Relaxed structures: Fm-3m PbTe(111) on P63/mmc MoSe2(0001)

4 cells of PbTe(111) on 7 of MoSe2(0001), with [1-10] along [5-4-10]; the film is strained by −4.9% and −4.9% in the plane and +6.0% along its normal. The learned potential PET-MAD placed the film on the substrate, for up to three pairs of terminations. DFT then relaxed up to 6 Å on each side of the interface, with the rest of the substrate held and the rest of the film rigid, and the same atoms of each slab alone.

The strained slab of Fm-3m PbTe(111) alone (24 Pb and 24 Te atoms), relaxed in r2SCAN+rVV10:
48
Lattice="-1.655 8.5995 0 -6.6199 -5.733 0 0 0 38.4" pbc="T T F"
Pb -4.618 0.996 7.777
Pb -2.136 8.162 7.777
Te -2.053 1.712 9.189
Te -6.191 3.145 9.188
Te -5.448 -1.398 9.312
Te -2.965 5.768 9.312
Pb -2.94 -0.848 11.071
Pb -7.078 0.585 11.071
Pb -6.253 -3.724 11.468
Pb -3.771 3.442 11.468
Te -3.743 -3.167 13.216
Te -1.26 3.999 13.216
Te -0.453 -0.358 13.304
Te -4.591 1.075 13.304
Pb -5.409 -1.29 15.228
Pb -2.099 1.577 15.228
Pb -6.237 3.01 15.228
Pb -2.927 5.876 15.228
Te -6.237 -3.679 17.22
Te -2.927 -0.812 17.22
Te -7.064 0.621 17.22
Te -3.754 3.488 17.22
Pb -3.754 -3.201 19.213
Pb -0.444 -0.334 19.213
Pb -4.582 1.099 19.213
Pb -1.272 3.965 19.213
Te -5.409 -1.29 21.205
Te -2.099 1.577 21.205
Te -6.237 3.01 21.205
Te -2.927 5.876 21.205
Pb -6.237 -3.679 23.197
Pb -2.927 -0.812 23.197
Pb -7.064 0.621 23.197
Pb -3.754 3.488 23.197
Te -3.754 -3.201 25.189
Te -0.444 -0.334 25.189
Te -4.582 1.099 25.189
Te -1.272 3.965 25.189
Pb -2.089 1.607 27
Pb -6.227 3.041 27
Pb -5.395 -1.234 27.369
Pb -2.913 5.932 27.369
Te -6.257 -3.74 29.25
Te -2.911 -0.757 29.191
Te -7.048 0.676 29.191
Te -3.775 3.427 29.25
Pb -3.726 -3.111 30.781
Pb -1.243 4.055 30.781
